Relaxed structures: ZnTe/CdS0.625Te0.375 on ZnTe(110)

Each layer is strained to the substrate's lattice, and an alloy is one quasirandom cell.

A superlattice of the two layers (Cd32S20Te44Zn32), relaxed in r2SCAN:
128
Lattice="8.6083 0 0 0 12.174 0 0 0 34.553" pbc="T T T"
Zn 4.291 0.152 0.924
Zn 0.02 6.222 0.947
Zn 0.013 0.187 0.995
Te 2.132 4.648 1.127
Te 2.137 10.819 1.135
Te 6.473 10.83 1.123
Te 6.493 4.665 1.17
Zn 4.305 6.107 1.216
Te 4.311 1.63 3.168
Te 8.605 1.627 3.23
Te -0.001 7.734 3.15
Zn 2.146 3.132 3.275
Zn 6.465 3.156 3.312
Te 4.309 7.748 3.264
Zn 2.147 9.261 3.261
Zn 6.464 9.278 3.255
Zn 4.305 0.127 5.348
Zn 0.006 6.224 5.332
Zn 0.005 0.107 5.381
Te 2.154 4.69 5.399
Te 6.457 4.702 5.429
Zn 4.301 6.222 5.403
Te 2.158 10.768 5.417
Te 6.456 10.772 5.414
Te 0.002 1.642 7.533
Te 4.303 1.642 7.523
Te 0.001 7.723 7.521
Zn 2.151 3.167 7.557
Zn 6.458 3.161 7.571
Te 4.303 7.729 7.559
Zn 2.151 9.249 7.574
Zn 6.458 9.248 7.563
Zn 0.002 0.132 9.692
Zn 4.3 0.131 9.693
Te 2.146 4.674 9.719
Te 6.457 4.678 9.725
Zn 0.001 6.207 9.688
Zn 4.297 6.188 9.689
Te 2.149 10.777 9.724
Te 6.457 10.785 9.698
Te 8.607 1.641 11.848
Te 4.304 7.735 11.814
Te 8.607 7.729 11.845
Zn 6.456 9.253 11.838
Te 4.304 1.64 11.858
Zn 2.151 3.158 11.886
Zn 6.456 3.164 11.892
Zn 2.152 9.25 11.884
Zn 4.29 6.217 13.943
Zn 0.007 0.108 13.985
Zn 4.297 0.134 14.023
Te 2.157 4.682 14.031
Te 6.45 4.69 14.043
Zn 0.012 6.197 13.988
Te 6.452 10.77 13.993
Te 2.156 10.762 14.051
Te 0.016 1.665 16.105
Te 4.279 7.708 16.088
Zn 6.461 9.174 16.084
Te 4.284 1.662 16.176
Zn 2.141 3.201 16.229
Zn 6.463 3.161 16.216
Te 0.024 7.69 16.164
Zn 2.147 9.28 16.249
Cd 4.31 5.754 18.118
S 2.121 4.411 18.235
S 6.493 4.405 18.187
S 2.128 10.572 18.207
Te 6.468 10.581 18.277
Cd 0.145 0 18.36
Cd 0.002 5.888 18.351
Cd 4.145 12.132 18.441
Cd 6.451 2.813 20.194
Cd 2.002 9.031 20.233
S 0.052 1.525 20.396
Cd 2.144 3.002 20.393
Te 4.249 7.376 20.378
Cd 6.626 8.827 20.443
S 4.245 1.52 20.463
S 0.081 7.351 20.472
Cd 0.004 0.269 22.625
S 2.059 4.304 22.613
Te 6.521 4.323 22.569
Cd 4.128 5.743 22.615
Te 2.105 10.614 22.559
Te 6.493 10.63 22.588
Cd 4.288 0.182 22.668
Cd 0.154 6.027 22.678
Cd 2.136 2.965 24.8
Te 4.256 7.399 24.834
Cd 6.625 8.881 24.762
S 0.051 1.492 24.86
S 4.247 1.493 24.875
Cd 6.462 2.797 24.912
S 0.07 7.378 24.861
Cd 2.006 9.066 24.894
S 2.097 4.358 26.947
S 6.528 4.352 26.928
S 2.102 10.617 26.914
Cd 0.133 0.049 26.969
Cd 4.318 5.618 26.977
Cd 0.011 5.872 26.966
Te 6.48 10.594 26.967
Cd 4.143 12.154 26.969
Cd 6.461 2.793 28.932
Cd 2.004 9.041 28.908
S 0.054 1.505 29.068
S 4.246 1.498 29.057
Cd 2.14 2.981 29.099
S 0.075 7.354 29.086
Te 4.246 7.374 29.135
Cd 6.621 8.844 29.144
Te 2.1 10.631 31.212
Cd 4.298 0.168 31.269
Cd 8.607 0.273 31.31
S 2.064 4.305 31.299
Te 6.521 4.319 31.274
Cd 0.146 6.03 31.309
Te 6.502 10.635 31.292
Cd 4.136 5.747 31.399
S 4.272 1.449 33.52
Cd 2.149 2.921 33.466
S 0.037 7.431 33.491
Cd 2.003 9.062 33.524
S 0.029 1.467 33.588
Cd 6.451 2.806 33.626
Te 4.294 7.478 33.57
Cd 6.633 9.007 33.553
